Relaxed structures from a DFT study of interstitial Ar in Ta2O5 (C2/c)

They can include metastable forms and reference structures, such as a clean host or a free molecule. Learned potentials proposed many of the starting structures, and made any amorphous part.

A periodic cell (ArO50Ta20, charge +2), relaxed in r2SCAN:
71
Lattice="6.4114 -7.3006 0.0282 -7.7548 -2.4335 5.341 -5.068 -7.3006 -5.3974" pbc="T T T"
Ta -0.844 -13.357 -3.996
O -5.478 -6.765 -4.02
Ta -3.71 -6.071 -3.967
Ta -3.646 -10.966 -3.948
O -1.791 -14.983 -3.367
O -1.82 -10.096 -3.336
O 2.09 -11.889 -2.804
O -4.377 -9.502 -2.844
O -7.164 -10.145 -2.578
O -0.815 -7.622 -2.541
O -0.811 -12.443 -2.42
O -3.34 -11.837 -1.983
O 3.209 -9.438 -1.952
O -3.342 -6.989 -2.032
Ta -7.777 -8.7 -1.553
Ta -4.47 -13.336 -1.361
O -6.207 -12.653 -1.426
Ta -1.486 -10.918 -1.364
O -6.085 -7.823 -1.362
Ta -1.545 -6.184 -1.439
O 0.302 -10.237 -1.286
Ta -4.335 -8.561 -1.285
O 0.246 -5.456 -1.324
Ta 2.074 -10.937 -1.219
Ta 1.995 -6.092 -1.202
O -2.465 -14.329 -0.845
O -8.927 -11.803 -0.693
O -2.51 -9.393 -0.663
O -2.486 -4.552 -0.707
O 3.906 -6.827 -0.561
O -4.995 -14.846 -0.177
O -4.99 -5.174 -0.157
O -4.975 -10.062 -0.124
O 1.486 -7.627 -0.102
O 1.418 -2.668 -0.082
O -7.871 -9.477 0.128
O -7.93 -14.281 0.187
O -1.524 -11.924 0.201
O -1.58 -7.018 0.18
O -1.547 -2.15 0.181
O -10.412 -10.048 0.629
O -3.955 -12.586 0.672
O -4.021 -7.744 0.697
O 2.402 -5.234 0.733
O -3.97 -2.83 0.669
Ta -8.607 -6.361 0.808
Ta -8.527 -11.012 1.217
O -0.404 -9.095 1.244
O -6.812 -6.845 1.232
Ta -2.126 -3.79 1.179
Ta -2.188 -8.555 1.309
Ta -4.982 -6.221 1.345
O -0.348 -4.419 1.301
O -6.754 -11.704 1.354
Ta -4.969 -11.026 1.443
Ta 1.424 -8.616 1.468
O -9.566 -7.652 1.938
O -3.194 -5.274 1.951
O -3.077 -10.196 2.084
O -6.191 -3.645 2.172
O 0.721 -7.061 2.532
O -5.601 -9.534 2.589
O -5.62 -4.905 2.743
O -2.196 -7.621 2.889
Ar -8.169 -5.506 3.206
O -4.688 -7.006 3.371
O -4.603 -2.061 3.399
Ta -2.924 -6.1 3.977
Ta -2.952 -10.718 4.11
O -1.128 -10.197 4.245
Ta -5.718 -3.526 4.167

A periodic cell (ArO50Ta20, charge +2), relaxed in r2SCAN:
71
Lattice="6.4114 -7.3006 0.0282 -7.7548 -2.4335 5.341 -5.068 -7.3006 -5.3974" pbc="T T T"
Ta -0.746 -13.342 -4.051
O -5.373 -6.778 -4.114
Ta -3.547 -10.949 -3.96
Ta -3.608 -6.089 -4.008
O -1.699 -14.975 -3.419
O -1.702 -10.081 -3.354
O 2.151 -11.903 -2.839
O -4.236 -9.478 -2.831
O -7.052 -10.118 -2.594
O -0.698 -7.602 -2.564
O -0.724 -12.459 -2.456
O -3.232 -6.966 -2.052
O -3.238 -11.832 -2.032
O 2.708 -9.009 -1.727
Ta -7.699 -8.665 -1.588
O -6.094 -12.618 -1.462
Ta -1.424 -6.175 -1.453
Ta -4.369 -13.325 -1.388
Ta -1.399 -10.927 -1.391
O -6.002 -7.802 -1.408
O 0.373 -10.278 -1.299
Ta -4.237 -8.504 -1.273
Ta 2.126 -6.062 -1.276
O 0.354 -5.454 -1.321
Ta 2.15 -11.014 -1.22
O -2.374 -14.315 -0.879
O -8.811 -11.797 -0.739
O -2.412 -9.393 -0.66
O -2.404 -4.599 -0.677
O 4.026 -6.813 -0.636
O -4.887 -14.847 -0.211
O -4.902 -10.031 -0.153
O 1.534 -7.589 -0.172
O -4.934 -5.177 -0.201
O 1.556 -2.664 -0.12
O -7.793 -9.458 0.081
O -1.464 -2.131 0.125
O -7.811 -14.263 0.163
O -1.415 -11.895 0.213
O -1.395 -7.063 0.159
O -3.865 -12.548 0.535
O -10.294 -10.048 0.628
O -3.903 -7.663 0.685
O 2.516 -5.208 0.701
O -3.898 -2.831 0.676
Ta -8.527 -6.329 0.777
Ta -8.442 -10.99 1.195
O -6.721 -6.811 1.203
Ta -2.049 -3.763 1.178
O -6.654 -11.671 1.299
O -0.276 -9.258 1.35
Ta -2.038 -8.55 1.27
O -0.252 -4.37 1.269
Ta -4.882 -10.974 1.4
Ta 1.508 -8.553 1.406
Ta -4.927 -6.124 1.398
O -9.467 -7.605 1.942
O -3.074 -5.254 1.953
O -3.03 -10.159 2.057
O -5.536 -9.352 2.434
O 0.809 -7.034 2.473
O -5.528 -4.577 2.513
O -2.094 -7.615 2.861
O -3.928 -12.288 3.078
Ar -7.887 -5.545 3.212
O -4.542 -2.079 3.313
O -4.616 -6.914 3.359
Ta -2.79 -6.098 3.942
O -0.958 -10.234 4.049
Ta -2.784 -10.719 4.051
Ta -5.538 -3.59 4.088

A periodic cell (ArO120Ta48, charge +4), relaxed in r2SCAN:
169
Lattice="-12.8228 0 -0.0563 -3.7247 7.3006 -10.7666 -3.7247 -7.3006 -10.7666" pbc="T T T"
O -17.802 -0.333 -20.889
O -7.776 0.512 -20.178
O -10.574 -0.335 -19.525
O -13.084 0.288 -19.003
O -15.959 -0.261 -18.725
O -18.466 0.343 -18.193
O -12.093 -2.052 -18.144
Ta -10.235 -1.179 -17.577
Ta -16.62 1.234 -17.606
O -8.465 -0.467 -17.487
O -14.859 1.964 -17.521
Ta -6.692 -1.172 -17.403
Ta -13.08 1.255 -17.439
O -17.693 -2.09 -16.867
O -11.259 0.362 -16.842
O -17.625 2.788 -16.839
O -7.372 -2.718 -16.331
O -13.782 -0.24 -16.317
O -7.337 2.155 -16.265
O -10.259 -2.134 -15.992
O -16.651 0.273 -16.029
O -10.221 2.687 -16.018
O -12.77 -2.748 -15.461
O -6.353 -0.35 -15.451
O -12.735 2.108 -15.485
Ta -10.902 -3.612 -14.855
Ta -17.334 -1.217 -14.934
Ta -10.925 1.199 -14.886
Ta -17.305 3.593 -14.869
O -9.156 -4.389 -14.838
O -15.564 -1.933 -14.833
O -9.142 0.485 -14.787
O -15.521 2.907 -14.813
Ta -13.766 3.644 -14.752
Ta -7.397 -3.645 -14.748
Ta -13.813 -1.17 -14.733
Ta -7.378 1.186 -14.698
O -5.566 -2.779 -14.159
O -11.963 -0.329 -14.154
O -11.905 4.551 -14.182
O -5.504 2.057 -14.084
O -14.451 -4.613 -13.662
O -8.137 -2.144 -13.715
O -14.412 5.156 -13.653
O -14.466 0.291 -13.593
O -8.002 2.706 -13.588
O -17.29 -5.184 -13.415
O -10.905 -2.684 -13.278
O -17.354 -0.288 -13.337
O -10.914 2.195 -13.332
O -17.299 4.583 -13.321
O -7.034 -4.511 -12.829
O -13.446 -2.076 -12.79
O -7.057 0.312 -12.752
O -13.419 2.8 -12.799
O -6.974 5.213 -12.756
Ta -5.166 -3.734 -12.332
Ta -11.532 3.766 -12.3
Ta -11.571 -6.068 -12.221
O -16.236 -2.957 -12.214
Ta -11.682 -1.194 -12.199
Ta -8.218 -1.172 -12.179
O -9.913 -0.41 -12.187
Ta -5.162 1.221 -12.177
O -9.769 4.429 -12.159
Ta -5.126 6.122 -12.181
O -9.799 -5.339 -12.14
Ta -14.458 -3.668 -12.102
O -16.238 1.941 -12.118
Ta -14.414 6.121 -12.079
Ta -8.042 -6.069 -12.032
Ta -14.434 1.3 -12.046
Ta -8.001 3.68 -12.025
O -12.597 -4.506 -11.474
O -6.201 -2.084 -11.475
O -12.585 5.241 -11.498
O -12.619 0.391 -11.442
O -6.189 2.744 -11.421
O -15.105 4.614 -10.972
O -15.114 -5.091 -10.911
O -8.671 -2.638 -10.931
O -15.109 -0.254 -10.886
O -8.73 2.221 -10.899
O -8.705 7.046 -10.916
O -11.569 -7.023 -10.652
O -5.214 -4.646 -10.727
O -11.517 2.821 -10.66
O -11.594 -2.144 -10.628
O -5.126 0.187 -10.596
O -5.143 5.152 -10.599
O -7.849 -0.271 -10.168
O -7.68 -5.187 -10.11
O -14.071 -2.754 -10.139
O -14.084 2.12 -10.108
O -7.667 4.534 -10.076
Ta -6.283 -1.156 -9.815
Ta -12.17 1.404 -9.604
Ta -5.835 -6.121 -9.529
O -10.447 -4.383 -9.456
Ta -12.215 -3.706 -9.545
Ar -4.048 -2.633 -9.49
Ta -5.816 3.677 -9.506
Ta -12.245 6.077 -9.529
Ta -15.092 -6.111 -9.36
Ta -8.689 -3.669 -9.364
O -10.475 0.542 -9.412
O -4.06 2.93 -9.407
Ta -15.126 3.686 -9.39
O -10.47 5.365 -9.436
Ta -14.704 -1.146 -9.345
Ta -8.777 1.399 -9.26
Ta -8.702 6.078 -9.346
O -13.238 -5.208 -8.79
O -6.849 -2.692 -8.755
O -13.196 -0.245 -8.771
O -6.843 2.069 -8.761
O -13.282 4.538 -8.787
O -9.364 -2.156 -8.26
O -3.218 0.212 -8.274
O -9.403 2.807 -8.182
O -2.964 5.153 -8.209
O -2.886 -4.624 -8.135
O -5.592 -0.262 -8.052
O -5.821 -5.079 -8
O -12.277 -2.674 -7.989
O -12.229 2.226 -7.962
O -5.86 4.59 -7.906
O -4.318 -0.664 -7.668
O -8.218 0.318 -7.473
O -8.332 -4.496 -7.436
O -14.764 -2.032 -7.439
O -14.778 2.724 -7.448
Ta -6.485 -3.653 -6.809
Ta -12.848 -1.246 -6.764
Ta -6.586 1.37 -6.792
Ta -12.957 3.684 -6.84
O -4.697 -2.968 -6.697
Ta -9.336 -1.23 -6.673
O -11.1 -0.487 -6.743
O -4.729 1.925 -6.744
O -11.195 4.452 -6.722
Ta -2.909 -3.654 -6.56
Ta -9.441 3.808 -6.568
Ta -2.974 1.315 -6.482
O -7.499 -2.084 -6.096
O -13.917 0.328 -6.134
O -7.531 2.826 -6.056
O -10.019 -2.703 -5.575
O -10.023 2.198 -5.565
O -3.532 -0.232 -5.42
O -6.472 0.267 -5.321
O -12.94 2.684 -5.29
O -12.863 -2.178 -5.211
O -8.978 -0.322 -4.764
O -2.562 -2.791 -4.662
O -2.616 2.099 -4.725
Ta -7.135 -1.21 -4.172
Ta -13.507 1.112 -4.219
O -5.38 -1.946 -4.062
O -11.76 0.451 -4.1
Ta -9.978 1.206 -4.01
Ta -3.604 -1.259 -3.89
O -1.739 -0.358 -3.356
O -8.203 2.118 -3.409
O -4.288 0.254 -2.827
O -7.164 -0.238 -2.606
O -9.674 0.364 -2.056
O -12.463 -0.46 -1.388
O -2.465 0.333 -0.69

A periodic cell (ArO50Ta20, charge +3, atomic moments summing to 0.9 μB), relaxed in r2SCAN:
71
Lattice="6.4114 -7.3006 0.0282 -7.7548 -2.4335 5.341 -5.068 -7.3006 -5.3974" pbc="T T T"
Ta -0.706 -13.328 -4.15
O -5.378 -6.817 -4.092
Ta -3.6 -6.192 -3.939
Ta -3.4 -11.143 -3.54
O -1.742 -14.844 -3.42
O -1.773 -10.117 -3.421
O 2.142 -11.884 -2.956
O -4.25 -9.469 -2.955
O -0.7 -12.366 -2.563
O -7.222 -9.871 -2.648
O -0.771 -7.58 -2.638
O 3.188 -9.347 -2.056
O -3.237 -6.97 -2.093
O -3.15 -11.848 -1.856
Ta -7.712 -8.37 -1.502
Ta -1.387 -6.064 -1.504
O 0.388 -5.404 -1.461
Ta 2.22 -10.936 -1.389
O -5.949 -7.737 -1.388
Ta 2.202 -6.057 -1.38
Ta -1.231 -10.901 -1.331
O 0.472 -10.13 -1.344
Ta -4.21 -8.546 -1.302
Ta -4.306 -13.52 -1.152
O -6.044 -12.708 -1.218
O -8.935 -11.785 -0.808
O -2.422 -4.48 -0.785
O -2.39 -14.206 -0.708
O -2.368 -9.377 -0.744
O 3.998 -6.897 -0.719
Ar 1.15 -3.026 -0.598
O -4.919 -15.043 -0.255
O -4.9 -10.042 -0.257
O 1.483 -7.518 -0.268
O -4.906 -5.091 -0.259
O -7.853 -9.443 0.018
O -7.866 -14.267 0.066
O -1.4 -7 0.079
O -1.383 -2.125 0.077
O -1.322 -11.858 0.206
O -10.393 -10.178 0.539
O -3.898 -7.623 0.589
O -3.924 -2.7 0.636
O -3.903 -12.543 0.652
O 2.474 -5.171 0.673
O -0.231 -4.49 0.938
Ta -8.472 -10.933 1.121
Ta -2.065 -8.49 1.213
Ta -8.462 -6.107 1.229
Ta -2.261 -3.512 1.158
O -6.714 -11.654 1.26
O -0.265 -9.148 1.329
O -6.671 -6.77 1.291
Ta -4.907 -6.038 1.314
Ta -4.93 -10.976 1.351
Ta 1.458 -8.331 1.354
O -3.072 -10.05 1.937
O -9.512 -7.66 1.895
O -3.064 -5.164 1.92
O -0.454 -4.361 2.28
O -5.578 -9.429 2.396
O -5.512 -4.473 2.429
O 0.817 -6.853 2.477
O -2.067 -7.514 2.781
O -8.501 -5.116 2.774
O -4.58 -6.905 3.278
O -4.567 -1.862 3.251
Ta -2.729 -10.854 3.863
Ta -2.767 -6.038 3.87
Ta -5.463 -3.339 3.891
O -0.928 -10.217 3.961

A periodic cell (ArO50Ta20, charge +2), relaxed in r2SCAN:
71
Lattice="6.4114 -7.3006 0.0282 -7.7548 -2.4335 5.341 -5.068 -7.3006 -5.3974" pbc="T T T"
O 0.99 -14.071 -4.277
Ta -0.755 -13.273 -4.191
Ta -3.762 -11.077 -3.946
Ta -0.946 -8.83 -3.933
Ta -3.663 -6.147 -3.906
O -1.886 -10.274 -3.276
O 2.055 -11.969 -2.781
O -4.338 -9.603 -2.786
O -0.844 -12.503 -2.504
O -7.19 -10.014 -2.474
O -0.898 -7.721 -2.451
O -5.972 -7.543 -2.27
O -3.338 -11.91 -1.975
O -3.342 -7.022 -1.962
O 3.072 -9.432 -1.925
Ta -7.909 -8.312 -1.852
Ta -1.51 -6.142 -1.36
O -6.093 -12.694 -1.338
Ta -1.513 -11.053 -1.319
O 0.253 -10.308 -1.316
O 0.262 -5.426 -1.313
Ta -4.332 -13.448 -1.247
Ta 2.05 -10.977 -1.216
Ta -4.327 -8.599 -1.241
Ta 2.059 -6.08 -1.242
O -6.196 -7.76 -0.805
O -2.436 -14.301 -0.692
O -2.554 -9.441 -0.673
O 3.905 -6.933 -0.657
O -8.823 -11.732 -0.633
O -2.519 -4.561 -0.624
O 1.351 -7.617 -0.16
O -4.925 -14.938 -0.119
O -5.018 -10.081 -0.104
O -5.026 -5.163 -0.105
O 1.464 -2.705 -0.052
O -7.922 -14.187 0.183
O -1.512 -7.076 0.222
O -1.504 -2.142 0.218
O -1.497 -11.942 0.267
Ar -7.598 -9.152 0.619
O -4.002 -12.587 0.727
O -10.298 -10.116 0.722
O -4.013 -7.688 0.741
O 2.396 -5.26 0.711
O -4.029 -2.805 0.716
O -0.461 -9.324 1.337
Ta -2.234 -8.557 1.327
Ta -8.615 -6.119 1.348
O -0.455 -4.446 1.335
Ta -2.194 -3.644 1.268
O -6.831 -11.706 1.386
Ta 1.264 -8.584 1.383
Ta -5.027 -11.054 1.474
O -6.81 -6.76 1.495
Ta -5.029 -6.117 1.468
O 3.191 -7.616 1.875
O -9.584 -7.699 2.038
O -3.192 -10.137 2.051
O -3.175 -5.207 2.055
O -5.67 -9.504 2.551
O 0.71 -7.101 2.565
O -5.621 -4.583 2.604
O -2.163 -7.601 2.905
O -8.601 -5.172 2.91
O -4.662 -6.952 3.415
O -4.585 -2.05 3.382
Ta -2.805 -6.019 3.909
Ta -2.811 -10.918 3.996
O -1.018 -10.263 4.052
Ta -5.639 -3.621 4.158

A periodic cell (ArO50Ta20, charge +4), relaxed in HSE06:
71
Lattice="6.4114 -7.3006 0.0282 -7.7548 -2.4335 5.341 -5.068 -7.3006 -5.3974" pbc="T T T"
Ta -0.695 -13.164 -4.212
O 1.013 -13.991 -4.059
Ta -3.687 -10.954 -3.947
Ta -0.914 -8.699 -3.927
Ta -3.62 -6.039 -3.891
O -1.736 -14.884 -3.501
O -1.805 -10.173 -3.291
O 2.104 -11.859 -2.799
O -4.297 -9.46 -2.823
O -0.824 -12.499 -2.483
O -7.387 -10.096 -2.419
O -0.825 -7.685 -2.424
O -3.321 -11.801 -2.014
O -3.31 -6.957 -1.997
O 3.095 -9.358 -1.926
Ta -7.989 -8.125 -1.791
O -6.044 -12.765 -1.436
O 0.24 -10.227 -1.371
O -6.155 -7.866 -1.438
Ta -1.454 -6.139 -1.401
Ta -1.511 -11.043 -1.348
Ta 1.988 -10.869 -1.254
Ta -4.352 -8.497 -1.257
O 0.293 -5.378 -1.345
Ta -4.307 -13.371 -1.241
O -7.348 -10.721 -1.232
Ta 2.081 -6.008 -1.217
O -8.582 -11.51 -0.849
O -2.503 -9.397 -0.676
O -2.462 -4.506 -0.665
O -2.405 -14.163 -0.646
O 3.955 -6.844 -0.624
O -4.884 -14.877 -0.122
O -4.96 -9.979 -0.099
O 1.412 -7.533 -0.135
O -4.955 -5.066 -0.129
O 1.71 -2.594 -0.058
O -7.908 -14.09 0.143
O -1.504 -7.003 0.206
O -1.504 -11.831 0.273
O -1.507 -2.061 0.251
O -3.979 -12.5 0.72
O -10.184 -10.017 0.675
Ar -7.463 -8.909 0.729
O -4.009 -7.61 0.686
O 2.422 -5.165 0.709
O -3.992 -2.742 0.686
Ta -2.172 -3.705 1.029
Ta -2.209 -8.598 1.171
O -6.813 -11.573 1.333
O -0.412 -9.239 1.3
O -0.393 -4.288 1.299
Ta 1.308 -8.521 1.377
O -6.776 -6.579 1.421
Ta -8.605 -5.988 1.393
Ta -5.001 -6.018 1.442
Ta -5.004 -10.959 1.464
O -3.154 -10.087 2.048
O -3.087 -5.195 2.022
O -9.547 -7.607 2.06
O -5.599 -9.448 2.599
O 0.865 -7.044 2.585
O -5.556 -4.479 2.597
O -2.093 -7.693 2.852
O -8.563 -5.094 2.959
O -4.624 -6.891 3.366
O -4.596 -1.959 3.404
Ta -2.714 -6.211 3.739
Ta -2.846 -10.852 4.011
O -1.043 -10.192 4.085
Ta -5.687 -3.49 4.117

A periodic cell (ArO50Ta20, charge +3, net moment 1 μB), relaxed in HSE06:
71
Lattice="6.4114 -7.3006 0.0282 -7.7548 -2.4335 5.341 -5.068 -7.3006 -5.3974" pbc="T T T"
Ta -0.718 -13.207 -4.154
O -5.415 -6.74 -4.056
Ta -0.909 -8.809 -4.018
Ta -3.742 -10.984 -3.932
Ta -3.641 -6.076 -3.897
O -1.791 -14.835 -3.439
O -1.847 -10.208 -3.298
O 2.081 -11.882 -2.812
O -7.04 -9.798 -2.808
O -4.316 -9.499 -2.767
O -0.82 -12.47 -2.469
O -0.839 -7.723 -2.48
O -3.335 -11.832 -1.973
O -3.315 -6.968 -2.007
O 3.087 -9.375 -1.944
Ta -7.928 -8.165 -1.722
O -7.139 -10.192 -1.584
Ta -1.409 -6.222 -1.477
O -6.087 -12.67 -1.367
O 0.223 -10.226 -1.37
O -6.109 -7.784 -1.369
O 0.313 -5.404 -1.369
Ta -1.547 -11.006 -1.322
Ta 1.973 -10.868 -1.284
Ta -4.352 -13.382 -1.234
Ta -4.316 -8.495 -1.223
Ta 2.108 -6.011 -1.203
O -2.469 -4.554 -0.777
O -2.43 -14.188 -0.649
O -8.849 -11.748 -0.627
O -2.5 -9.382 -0.645
O 3.96 -6.868 -0.608
O -4.918 -14.881 -0.114
O -4.958 -9.967 -0.064
O 1.425 -7.534 -0.096
O -4.948 -5.057 -0.117
O 1.47 -2.626 -0.031
O -7.861 -14.164 0.165
O -1.501 -6.997 0.182
O -1.482 -2.136 0.154
O -1.5 -11.845 0.269
O -3.981 -12.508 0.725
O -10.219 -10.035 0.695
O -3.999 -7.59 0.709
O 2.425 -5.158 0.717
O -3.972 -2.759 0.652
Ar -7.464 -8.958 0.753
Ta -2.173 -3.804 0.902
O -6.793 -11.606 1.335
O -0.391 -9.203 1.347
Ta -2.18 -8.506 1.273
O -0.42 -4.39 1.303
Ta 1.357 -8.537 1.409
O -6.775 -6.599 1.401
Ta -8.613 -6.012 1.37
Ta -5.005 -6.02 1.448
Ta -4.987 -10.964 1.487
O -9.55 -7.632 2.031
O -3.135 -10.06 2.06
O -3.116 -5.1 2.053
O -5.593 -9.461 2.616
O 0.797 -7.071 2.619
O -5.584 -4.508 2.613
O -2.15 -7.539 2.853
O -8.565 -5.084 2.912
O -4.636 -6.888 3.383
O -4.493 -2.041 3.387
Ta -2.789 -6.032 3.881
Ta -2.783 -10.83 3.999
O -0.995 -10.192 4.109
Ta -5.627 -3.57 4.168

A periodic cell (ArO50Ta20, charge +2), relaxed in HSE06:
71
Lattice="6.4114 -7.3006 0.0282 -7.7548 -2.4335 5.341 -5.068 -7.3006 -5.3974" pbc="T T T"
Ta -0.74 -13.318 -4.15
O -5.383 -6.747 -4.084
Ta -3.604 -6.147 -3.931
Ta -3.562 -11.154 -3.563
O -1.733 -14.849 -3.415
O -1.825 -10.116 -3.407
O 2.178 -11.876 -2.886
O -4.269 -9.46 -2.929
O -7.162 -9.853 -2.662
O -0.804 -7.578 -2.657
O -0.721 -12.36 -2.58
O 3.192 -9.34 -2.057
O -3.238 -6.968 -2.091
O -3.193 -11.858 -1.89
Ta -7.724 -8.395 -1.484
Ta -1.382 -6.056 -1.503
O 0.399 -5.434 -1.51
Ta -1.263 -10.889 -1.388
O -5.96 -7.758 -1.361
Ta 2.209 -6.055 -1.369
Ta 2.245 -10.917 -1.321
O 0.464 -10.173 -1.339
Ta -4.213 -8.526 -1.287
Ta -4.315 -13.503 -1.195
O -6.065 -12.744 -1.129
O -8.945 -11.794 -0.8
O -2.396 -4.486 -0.762
O -2.393 -14.218 -0.702
O -2.379 -9.37 -0.738
O 4.003 -6.892 -0.72
Ar 1.182 -3.031 -0.657
O -4.884 -15.014 -0.223
O -4.89 -10.019 -0.225
O 1.51 -7.516 -0.243
O -4.884 -5.084 -0.231
O -7.917 -14.277 0.046
O -7.888 -9.471 -0.001
O -1.363 -11.858 0.137
O -1.401 -7.012 0.054
O -1.399 -2.1 0.057
O -10.411 -10.17 0.538
O -3.908 -12.528 0.649
O -3.893 -7.603 0.59
O -3.857 -2.719 0.642
O 2.44 -5.159 0.697
O -0.215 -4.38 0.803
Ta -8.528 -10.974 1.145
Ta -2.054 -8.486 1.211
Ta -8.473 -6.082 1.206
Ta -2.095 -3.562 1.21
O -6.734 -11.61 1.277
O -0.255 -9.131 1.313
Ta 1.513 -8.404 1.331
O -6.673 -6.711 1.29
Ta -4.897 -6.02 1.334
Ta -4.939 -10.977 1.353
O -3.065 -10.029 1.935
O -9.503 -7.64 1.908
O -3.068 -5.137 1.943
O -0.433 -4.576 2.22
O -5.552 -9.439 2.429
O -5.502 -4.45 2.437
O 0.846 -6.96 2.52
O -8.506 -5.09 2.742
O -2.072 -7.493 2.76
O -4.536 -1.902 3.244
O -4.587 -6.91 3.269
Ta -2.726 -10.852 3.864
Ta -2.753 -6.031 3.875
Ta -5.461 -3.34 3.902
O -0.919 -10.219 3.953

A periodic cell (ArO50Ta20, charge +1, net moment 1 μB), relaxed in HSE06:
71
Lattice="6.4114 -7.3006 0.0282 -7.7548 -2.4335 5.341 -5.068 -7.3006 -5.3974" pbc="T T T"
Ta -0.802 -13.451 -4.16
O -5.397 -6.745 -4.12
Ta -3.575 -10.945 -3.987
Ta -3.577 -6.187 -4.018
Ar 1.292 -11.076 -3.855
O -1.807 -14.962 -3.409
O -1.734 -10.073 -3.409
O -4.257 -9.448 -2.891
O -0.807 -12.446 -2.62
O -7.184 -9.996 -2.571
O -0.799 -7.522 -2.568
O -4.19 -5.091 -2.379
O -3.274 -11.81 -2.029
O 3.105 -9.46 -2.043
O -3.22 -7.005 -2.037
Ta -1.442 -10.953 -1.45
Ta -7.863 -8.475 -1.502
O 0.373 -10.287 -1.35
O -6.068 -7.812 -1.403
Ta -1.426 -6.033 -1.438
O 0.345 -5.371 -1.352
Ta -4.284 -13.342 -1.286
O -6.095 -12.736 -1.316
Ta -4.301 -8.509 -1.318
Ta 2.12 -6.074 -1.234
Ta 2.142 -10.857 -1.038
O -2.45 -14.2 -0.751
O -8.859 -11.806 -0.742
O -2.41 -9.391 -0.731
O 3.92 -7.047 -0.68
O -2.42 -4.51 -0.622
O -4.855 -14.915 -0.179
O -4.869 -10.005 -0.223
O 1.426 -7.594 -0.154
O 1.478 -2.729 -0.163
O -8.045 -14.469 -0.099
O -4.988 -5.086 -0.055
O -1.446 -11.896 0.11
O -8.02 -9.343 0.077
O -1.426 -7.02 0.104
O -1.446 -2.192 0.131
O -3.952 -12.487 0.629
O -10.414 -10.127 0.625
O -3.951 -7.648 0.615
O 2.425 -5.247 0.693
O -3.951 -2.768 0.678
O -6.734 -11.204 1.211
Ta -8.563 -10.887 1.202
Ta -2.096 -8.515 1.19
Ta -8.543 -6.102 1.184
O -0.339 -9.24 1.328
O -6.781 -6.823 1.27
Ta -2.041 -3.692 1.287
Ta -4.87 -10.866 1.394
Ta -5.008 -6.172 1.404
O -0.291 -4.363 1.39
Ta 1.391 -8.475 1.455
O -9.574 -7.62 1.943
O -3.098 -10.066 1.985
O -3.13 -5.201 1.983
O -5.547 -9.404 2.524
O 0.755 -7.006 2.535
O -5.659 -4.637 2.505
O -2.122 -7.543 2.734
O -8.548 -5.142 2.75
O -4.663 -6.95 3.302
O -4.643 -2.097 3.305
Ta -2.822 -6.066 3.846
Ta -2.757 -10.974 3.935
O -1 -10.283 4.028
Ta -5.618 -3.668 4.025

A periodic cell (ArO50Ta20), relaxed in HSE06:
71
Lattice="6.4114 -7.3006 0.0282 -7.7548 -2.4335 5.341 -5.068 -7.3006 -5.3974" pbc="T T T"
Ta -0.802 -13.468 -4.155
O -5.397 -6.736 -4.051
Ta -3.594 -10.95 -3.964
Ar 0.981 -10.924 -4.024
Ta -3.589 -6.128 -3.944
O -1.8 -14.977 -3.409
O -1.766 -10.064 -3.387
O -4.289 -9.454 -2.887
O -0.835 -12.463 -2.614
O -7.187 -10.004 -2.55
O -0.785 -7.56 -2.533
O -4.05 -4.836 -2.547
O -3.291 -11.818 -2.022
O 3.127 -9.423 -2.039
O -3.204 -7.046 -2.019
Ta -7.87 -8.474 -1.495
O -6.104 -12.74 -1.366
Ta -1.422 -10.95 -1.45
O 0.377 -10.311 -1.36
O -6.071 -7.824 -1.383
Ta -1.429 -6.052 -1.43
O 0.349 -5.388 -1.35
Ta -4.296 -13.357 -1.294
Ta -4.29 -8.503 -1.318
Ta 2.125 -6.063 -1.218
Ta 2.176 -10.939 -1.147
O -2.462 -14.203 -0.748
O -8.849 -11.834 -0.716
O -2.388 -9.39 -0.729
O 3.895 -7.112 -0.649
O -2.391 -4.523 -0.604
O -8.086 -14.613 -0.217
O -4.799 -10.015 -0.218
O -4.901 -14.871 -0.116
O 1.413 -7.589 -0.144
O -4.967 -5.117 -0.101
O 1.479 -2.731 -0.147
O -1.45 -11.898 0.111
O -8.049 -9.325 0.081
O -1.41 -7.027 0.116
O -1.418 -2.2 0.145
O -10.399 -10.103 0.644
O -3.947 -7.649 0.629
O -3.965 -12.505 0.651
O 2.418 -5.246 0.71
O -3.927 -2.776 0.679
O -6.713 -11.025 1.214
Ta -8.582 -10.871 1.213
Ta -2.088 -8.533 1.183
Ta -8.554 -6.103 1.186
O -0.332 -9.26 1.323
O -6.778 -6.808 1.257
Ta -2.065 -3.679 1.292
Ta -4.861 -10.864 1.408
Ta 1.417 -8.535 1.423
Ta -5.012 -6.159 1.392
O -0.306 -4.364 1.391
O -9.489 -7.666 1.943
O -3.072 -10.07 1.997
O -3.138 -5.209 1.986
O -5.487 -9.369 2.544
O -5.65 -4.624 2.514
O 0.776 -7.058 2.561
O -2.109 -7.542 2.711
O -8.541 -5.16 2.761
O -4.684 -6.93 3.291
O -4.641 -2.111 3.318
Ta -2.832 -6.085 3.831
Ta -2.768 -10.99 3.944
O -1.001 -10.285 4.039
Ta -5.626 -3.664 4.052
